Relaxed structures from a DFT study of an O vacancy near the interface of HfO2/SiO2 on Si(110)

They can include metastable forms and reference structures, such as a clean host or a free molecule. Learned potentials proposed many of the starting structures, and made any amorphous part.

A periodic cell (H8Hf68O259Si244), relaxed in HSE06:
579
Lattice="10.8885 11.549 0 -10.8885 11.549 0 -0.6497 0.8591 35.8661" pbc="T T T"
Si 2.4 5.856 0.184
Si -8.34 9.863 0.247
Si 2.398 17.408 0.182
Si -2.866 6.001 0.301
Si 1.177 7.911 0.33
Si -4.173 7.976 0.274
Si 6.712 7.977 0.276
Si 2.546 9.865 0.255
Si -2.984 10.041 0.343
Si 7.901 10.042 0.345
Si -2.867 17.552 0.296
Si 1.175 19.462 0.328
Si -4.121 15.515 0.369
Si 6.766 15.514 0.369
Si -4.387 11.934 0.531
Si 6.499 11.935 0.528
Si -2.778 13.6 0.529
Si 8.109 13.6 0.53
Si -8.298 13.687 0.48
Si 2.59 13.689 0.478
Si 1.112 3.944 0.553
Si -9.652 11.775 0.566
Si 1.235 11.777 0.568
Si 1.112 15.494 0.551
Si 3.928 5.962 2.092
Si 3.928 17.513 2.089
Si -5.581 7.907 2.193
Si 5.305 7.907 2.195
Si -6.999 9.798 2.226
Si 3.888 9.798 2.23
Si -1.548 5.98 2.289
Si -0.165 7.918 2.294
Si -1.558 9.854 2.273
Si -5.535 15.617 2.287
Si 5.352 15.617 2.285
Si -1.548 17.529 2.285
Si -0.166 19.468 2.292
Si -1.559 21.404 2.274
Si -1.446 2.097 2.43
Si -5.706 11.753 2.407
Si 5.18 11.755 2.405
Si -1.447 13.647 2.43
Si -6.955 13.726 2.388
Si 3.932 13.727 2.386
Si -0.118 0.169 2.458
Si -0.192 4.056 2.458
Si -0.12 11.72 2.458
Si -0.192 15.606 2.456
Si 2.592 5.985 4.122
Si 2.592 17.535 4.119
Si -2.88 5.995 4.22
Si -4.27 7.892 4.169
Si 1.191 7.89 4.217
Si 6.618 7.892 4.169
Si -8.319 9.792 4.202
Si -2.893 9.806 4.214
Si 2.569 9.792 4.204
Si 7.994 9.807 4.214
Si -4.247 11.732 4.247
Si 6.641 11.733 4.244
Si -4.228 15.619 4.236
Si 6.662 15.619 4.234
Si -2.881 17.544 4.216
Si 1.19 19.439 4.215
Si 1.21 4.087 4.316
Si -9.639 11.731 4.312
Si 1.249 11.732 4.311
Si -8.345 13.704 4.276
Si -2.904 13.667 4.264
Si 2.542 13.705 4.274
Si 7.985 13.667 4.265
Si 1.209 15.637 4.313
Si -1.527 5.984 6.146
Si 3.915 5.974 6.102
Si -5.607 7.887 6.103
Si 5.28 7.887 6.102
Si -6.952 9.809 6.13
Si -1.528 9.805 6.146
Si 3.937 9.81 6.13
Si 5.28 11.745 6.149
Si -5.603 15.607 6.142
Si 5.287 15.608 6.139
Si -1.528 17.533 6.142
Si 3.916 17.524 6.097
Si -1.529 21.355 6.146
Si -1.52 2.126 6.183
Si -0.165 4.064 6.226
Si -0.147 7.889 6.156
Si -5.608 11.743 6.152
Si -0.168 11.738 6.163
Si 10.721 11.737 6.165
Si -6.953 13.68 6.162
Si -1.521 13.674 6.18
Si 3.935 13.682 6.16
Si -0.166 15.613 6.223
Si -0.149 19.439 6.153
Si -2.898 5.978 8.048
Si -4.278 7.884 8.034
Si 6.61 7.883 8.032
Si -9.662 11.737 8.033
Si 1.228 11.739 8.03
Si -2.901 17.526 8.043
Si 1.211 4.045 8.145
Si 2.58 5.959 8.074
Si 1.232 7.898 8.066
Si -8.305 9.817 8.066
Si -2.911 9.802 8.065
Si 2.585 9.819 8.066
Si 7.974 9.803 8.063
Si -4.255 11.745 8.069
Si 6.634 11.749 8.064
Si -8.315 13.675 8.078
Si -2.889 13.673 8.105
Si 2.573 13.677 8.075
Si 8.002 13.675 8.11
Si -4.251 15.595 8.067
Si 1.209 15.595 8.142
Si 6.638 15.596 8.064
Si 2.578 17.509 8.066
Si 1.229 19.447 8.063
Si -1.47 5.99 9.909
Si -0.19 11.721 9.866
Si -1.476 17.538 9.904
Si -0.191 23.269 9.871
Si -1.48 2.117 10.017
Si 3.915 5.923 10.041
Si -5.641 7.878 9.955
Si -0.131 7.908 9.974
Si 5.245 7.878 9.952
Si -6.979 9.818 10.03
Si -1.532 9.807 9.973
Si 3.912 9.82 10.029
Si -5.623 11.744 9.98
Si 5.267 11.749 9.974
Si -6.996 13.678 10.025
Si -1.485 13.663 10.01
Si 3.892 13.681 10.023
Si -5.582 15.569 10.01
Si 5.306 15.572 10.004
Si 3.913 17.475 10.031
Si -0.14 19.459 9.967
Si -1.539 21.357 9.974
Si -0.158 4.066 10.075
Si -0.163 15.613 10.07
Si 1.124 11.721 11.748
Si -2.796 5.991 11.798
Si -4.183 7.869 11.781
Si 6.694 7.868 11.78
Si -9.767 11.721 11.755
Si 6.671 11.766 11.844
Si -4.036 15.562 11.809
Si 6.858 15.566 11.797
Si -2.807 17.541 11.79
Si 1.253 7.852 11.883
Si -2.856 9.815 11.93
Si 8.023 9.816 11.931
Si -4.225 11.756 11.855
Si -8.521 13.706 11.852
Si 2.367 13.709 11.851
Si 1.238 19.408 11.877
Si 2.556 5.925 12.007
Si -8.37 9.831 11.965
Si 2.52 9.833 11.963
Si -2.787 13.594 11.968
Si 8.11 13.603 11.979
Si 2.539 17.48 11.984
Si 1.034 4.06 12.131
Si 1.027 15.609 12.124
Si -5.51 15.623 13.546
Si 5.373 15.642 13.517
Si -5.74 11.96 13.61
Si 5.155 11.973 13.593
Si -7.052 13.87 13.598
Si 3.84 13.882 13.593
Si -5.503 7.99 13.68
Si 5.376 7.989 13.682
Si -6.799 9.898 13.744
Si 4.098 9.912 13.732
Si -0.131 11.693 13.693
Si -0.141 23.25 13.699
Si -1.602 5.984 13.803
Si 4.079 5.976 13.833
Si -0.074 7.773 13.784
Si -1.401 9.671 13.826
Si -1.615 17.537 13.79
Si 4.07 17.543 13.789
Si -0.091 19.331 13.78
Si -1.416 21.232 13.831
Si -1.666 1.895 14.111
Si -1.666 13.429 14.088
Si -0.465 15.529 14.133
Si -0.436 3.985 14.154
O -9.671 11.84 14.675
O 1.229 11.831 14.665
H 5.881 12.217 14.84
H -2.591 6.193 14.896
H -5.03 12.216 14.864
H -2.605 17.743 14.883
O -4.541 8.307 14.972
O 6.351 8.342 14.953
O -7.597 14.299 15.126
O 3.302 14.323 15.121
O 0.819 7.801 15.196
O -5.25 15.458 15.212
O 5.639 15.502 15.184
O 0.808 19.371 15.187
O 3.53 5.435 15.325
O -2.135 9.297 15.262
O 3.511 17.014 15.279
O -2.149 20.885 15.275
O -7.069 9.663 15.364
O 3.867 9.708 15.362
O -2.637 12.999 15.373
O 8.249 13.025 15.402
O 0.26 4.23 15.661
O 0.193 15.768 15.651
Si 4.117 15.576 15.834
Si -3.606 9.2 15.932
Si 7.263 9.236 15.932
Si -6.77 15.528 15.867
O -4.022 10.762 16.096
O 6.847 10.798 16.121
Si -9.639 11.531 16.247
Si 1.256 11.526 16.238
O 0.427 10.148 16.402
O 0.404 21.712 16.413
Si 0.922 8.618 16.576
Si -3.254 12.108 16.603
Si 7.625 12.138 16.631
Si 0.884 20.175 16.575
Si -7.468 9.879 16.892
Si 3.449 9.903 16.886
O -8.194 11.33 16.92
O 2.701 11.34 16.92
O -10.344 12.721 17.018
O 0.534 12.709 16.998
Si -0.105 4.506 17.198
O 2.426 8.67 17.17
Si -0.202 16.028 17.185
O 2.375 20.219 17.202
O 7.161 8.495 17.348
O -1.441 5.411 17.367
O -3.675 8.473 17.357
O 4.067 15.471 17.422
O -1.575 16.88 17.352
O -4.343 12.942 17.486
O 6.558 12.978 17.54
O -6.841 15.373 17.454
O -2.079 11.64 17.616
O 8.799 11.649 17.637
O -0.021 8.014 17.71
O -0.107 19.568 17.669
O -0.469 3.176 18.037
O 1.1 5.228 18.014
O -0.505 14.687 18.025
O 0.973 16.802 17.98
O -6.376 9.891 18.082
O 4.522 9.911 18.097
Si 0.455 1.927 18.412
Si 0.49 13.485 18.388
O -3.914 17.441 18.617
Si -2.194 5.759 18.732
O -3.784 5.878 18.679
Si -2.331 17.264 18.705
O 1.935 13.904 18.999
Si -4.385 13.341 19.061
Si 6.539 13.357 19.124
O -8.981 13.889 19.058
O -1.867 7.331 19.197
Hf -3.993 7.953 19.2
O -1.957 18.841 19.151
Hf -4.081 19.471 19.163
Si -0.457 19.512 19.221
Si -0.369 8.007 19.267
O -3.668 14.748 19.281
Hf 3.675 15.295 19.341
O 7.342 14.711 19.374
Hf -7.284 15.143 19.367
Hf -1.745 11.145 19.477
Hf 9.111 11.106 19.488
O -0.123 1.006 19.632
Si 1.297 5.536 19.612
Si 4.206 9.474 19.649
O -0.075 12.558 19.623
Si 1.198 17.06 19.582
O -6.083 7.93 19.692
O 4.731 7.892 19.653
Si -6.633 9.506 19.657
O -5.904 13.545 19.689
O 2.89 5.552 19.848
O 5.034 13.622 19.76
O 2.783 17.087 19.788
O -3.126 9.636 19.882
O 7.693 9.607 19.866
O -3.595 12.186 19.929
O 0.627 6.968 20.002
O -0.471 9.457 19.972
O 7.27 12.15 19.977
O 0.546 18.508 19.974
O -0.544 20.943 19.975
O -1.823 4.961 20.09
O 2.721 9.813 20.117
O -1.98 16.516 20.096
O -8.112 9.859 20.155
O 0.68 4.335 20.501
O 0.504 15.919 20.482
O 5.039 16.388 20.491
Hf -3.867 4.577 20.725
O 5.222 10.101 20.736
O -5.598 10.168 20.692
Hf -3.961 16.039 20.758
O -6.001 16.066 20.751
O -4.141 6.75 21.024
O -4.313 18.18 21.005
Hf 1.622 13.037 21.058
Hf -9.26 13.065 21.074
O 3.017 14.519 21.12
Hf 4.387 6.589 21.384
O 9.03 11.23 21.524
O -1.834 11.344 21.517
Hf 4.541 18.24 21.456
Hf 6.9 10.74 21.597
Hf -3.957 10.832 21.6
O 3.182 12.045 21.775
Hf -0.76 4.539 21.921
O -7.726 12.113 21.906
Hf -6.346 13.734 21.913
Hf -0.832 16.318 21.936
O 3.061 7.966 22.001
O -10.146 11.232 22.008
O 0.731 11.23 21.981
Hf 4.597 13.664 21.972
O -4.412 14.502 22.031
O 3.126 19.554 22.041
O -1.314 7.55 22.103
Hf 2.484 10.013 22.13
O 6.388 14.643 22.071
O -1.405 18.885 22.092
Hf -0.883 9.511 22.24
Hf -8.415 10.039 22.152
Hf -0.941 20.897 22.216
O -2.743 5.048 22.491
O -2.887 16.554 22.541
O -3.085 9.274 22.617
O -5.256 12.046 22.58
O 5.659 12.011 22.617
O -3.122 20.697 22.561
O 0.98 2.295 22.75
O -1.501 2.792 22.676
O -1.406 14.512 22.748
O 3.282 5.6 22.791
Hf -3.094 7.159 22.803
O 1.041 13.716 22.82
O 3.427 17.153 22.787
Hf -3.249 18.62 22.817
O 0.927 20.31 22.887
O 0.435 5.559 22.995
O 0.955 8.827 22.955
O 0.559 17.124 22.971
O -5.242 7.421 23.11
O 5.542 7.367 23.104
Hf 10.129 12.382 23.195
Hf -0.736 12.487 23.235
Hf 1.719 6.992 23.445
Hf 1.809 18.544 23.445
O -7.19 14.532 23.604
Hf -3.306 14.473 23.745
O 3.765 14.458 23.716
O -7.133 10.032 23.775
O 3.773 10.022 23.752
Hf 7.56 14.396 23.757
O -1.064 10.563 23.906
O 8.217 12.449 23.878
O -2.658 12.553 23.859
O -1.104 21.99 23.858
O 5.98 16.228 24.447
Hf -5.948 11.72 24.51
O -4.947 16.255 24.453
Hf 4.02 16.403 24.527
Hf -6.908 16.457 24.526
Hf -6.002 8.521 24.616
Hf 4.854 8.487 24.616
O 6.268 10.109 24.604
O -4.632 10.17 24.606
Hf 4.951 11.665 24.566
O -2.549 6.698 24.742
Hf -8.998 13.89 24.686
Hf 1.917 13.87 24.73
O -2.586 18.261 24.745
O 3.297 7.113 24.819
O -4.855 13.446 24.794
O 6.047 13.399 24.803
O 3.351 18.672 24.837
O -10.678 12.697 24.941
O 0.191 12.759 25.012
O 3.123 12.335 25.247
O -7.767 12.402 25.209
O 2.081 4.303 25.268
O 2.096 15.848 25.26
O 0.672 6.821 25.355
Hf 8.269 10.539 25.384
Hf -2.63 10.571 25.373
O 0.692 18.367 25.352
O -2.945 3.496 25.636
O -2.971 15.084 25.666
O -1.266 9.191 25.95
Hf -3.744 5.44 25.996
O -5.013 7.09 25.992
Hf -3.765 16.995 26.027
O -5.052 18.643 25.997
O -1.225 20.737 25.98
Hf -1.112 7.329 26.115
Hf -1.099 18.868 26.102
O -1.986 12.038 26.449
O 8.914 12.019 26.441
O -6.389 9.23 26.577
O 4.49 9.239 26.59
O -5.697 11.817 26.599
O 5.23 11.807 26.625
O 3.874 5.438 26.658
Hf -4.478 13.907 26.736
Hf 6.431 13.89 26.747
O 3.902 16.968 26.65
Hf 1.738 5.707 26.807
O -9.316 13.623 26.846
Hf 1.758 17.241 26.797
O 1.61 13.62 26.884
Hf -10.98 12.083 27.02
Hf -0.104 12.099 27.039
O -3.551 9.919 27.055
O 7.346 9.891 27.062
O -6.502 14.138 27.201
O 4.407 14.117 27.214
O -2.321 6.14 27.327
O -9.159 10.848 27.335
O -2.314 17.691 27.321
Hf -6.424 7.347 27.445
O 1.725 10.849 27.371
Hf -7.656 12.377 27.374
Hf 3.241 12.359 27.406
O -4.68 15.833 27.427
O 6.237 15.818 27.405
Hf 4.444 7.356 27.469
O 0.125 4.697 27.56
O 2.432 7.566 27.607
O 0.149 16.246 27.567
O 2.447 19.101 27.599
Hf -5.202 10.24 27.89
Hf 5.702 10.222 27.91
O -0.137 7.437 27.975
O -0.132 18.982 27.967
Hf 1.108 9.06 28.277
Hf 1.117 20.598 28.253
Hf -6.516 15.754 28.431
Hf 4.404 15.753 28.423
O -0.431 1.763 28.459
O 2.435 4.584 28.471
O -0.506 10.476 28.474
O -4.074 13.124 28.479
O 6.839 13.15 28.499
O -0.427 13.337 28.469
O 2.464 16.119 28.469
O -0.485 22.025 28.474
Hf 1.016 3.065 28.671
Hf 1.042 14.615 28.696
O -5.554 8.527 28.919
O 5.34 8.518 28.935
Hf -1.136 5.688 28.98
O 4.279 11.449 29.009
O -6.636 11.456 28.987
Hf -1.121 17.239 28.974
O -6.005 17.629 29.038
O 4.915 17.629 29.02
O -8.273 13.411 29.236
O 2.626 13.392 29.267
O -2.647 4.637 29.735
O -2.838 11.29 29.701
O 8.064 11.296 29.691
O -2.635 16.185 29.72
Si -1.361 10.667 29.849
Si -1.35 22.212 29.842
Si -3.591 12.699 29.95
Si 7.319 12.704 29.964
O 0.175 4.343 30.124
O 1.745 8.977 30.078
O 0.19 15.905 30.13
O 1.738 20.516 30.06
O -6.229 14.859 30.325
O 4.68 14.857 30.323
O -1.602 9.2 30.382
O -1.617 20.744 30.362
O -1.17 6.756 30.643
Hf 5.361 7.241 30.638
Hf -5.526 7.252 30.619
Hf -6.809 12.702 30.565
Hf 4.101 12.701 30.585
O -2.578 13.753 30.606
O 8.331 13.756 30.624
O -1.164 18.304 30.64
O -0.447 11.525 30.86
O -4.885 12.464 30.877
O 6.027 12.464 30.893
O -0.444 23.062 30.867
O -3.665 7.618 31.01
O -3.663 19.151 31.017
Si -2.722 3.753 31.074
Si -2.726 15.3 31.057
Si -2.101 7.929 31.214
Si -2.099 19.475 31.207
O -6.905 8.406 31.367
O 3.99 8.408 31.382
Si 2.398 8.504 31.497
Si 2.391 20.049 31.482
O 0.43 13.886 31.649
O 0.428 2.332 31.656
Si 0.047 3.911 31.699
Si 0.045 15.465 31.7
Si -5.702 15.609 31.719
Si 5.194 15.615 31.717
O -6.045 17.16 31.708
O 4.854 17.165 31.692
O 1.792 7.063 31.917
O -4.106 15.459 31.869
O 6.787 15.454 31.888
O 1.787 18.609 31.911
O -1.502 4.094 32.108
O -7.605 11.797 32.113
O 3.299 11.796 32.129
Si -11.105 12.462 32.136
Si -0.213 12.468 32.132
O -1.508 15.635 32.096
O 1.101 4.679 32.648
O 1.992 21.081 32.644
O 2 9.533 32.662
O 1.092 16.229 32.659
O -1.915 8.321 32.772
O -6.46 14.681 32.833
O 4.425 14.688 32.828
O -1.906 19.88 32.762
O -1.599 12.67 32.935
O 9.286 12.664 32.938
Si -8.608 11.04 33.131
Si 2.287 11.045 33.14
O -10.026 11.801 33.12
O 0.868 11.805 33.111
Si 1.287 6.209 33.18
Si 1.284 17.762 33.179
O -0.18 6.628 33.677
O -0.182 18.183 33.678
Si -1.311 7.677 34.099
Si -1.314 19.235 34.094
O 2.269 6.416 34.474
Si -1.921 12.705 34.51
Si 8.965 12.703 34.512
Si -6.527 14.626 34.46
Si 4.361 14.628 34.456
O 2.268 17.972 34.472
O -8.141 10.937 34.693
O 2.746 10.947 34.704
O -2.462 6.884 34.906
H -5.723 8.8 34.949
O -2.711 11.34 34.903
O 8.176 11.337 34.906
O -2.735 14.045 34.936
O 8.15 14.044 34.936
O -8.067 14.631 34.945
O 2.821 14.631 34.943
O -2.471 18.444 34.896
O -0.631 8.83 35.009
H 5.162 8.802 34.951
O -5.846 13.257 35.012
O 5.044 13.26 35.007
O -5.766 15.971 34.97
O 5.123 15.973 34.967
O -0.634 20.385 35.008
O -0.51 1.252 35.245
O -0.506 12.798 35.241
H -0.483 4.626 35.283
H -0.484 16.177 35.282
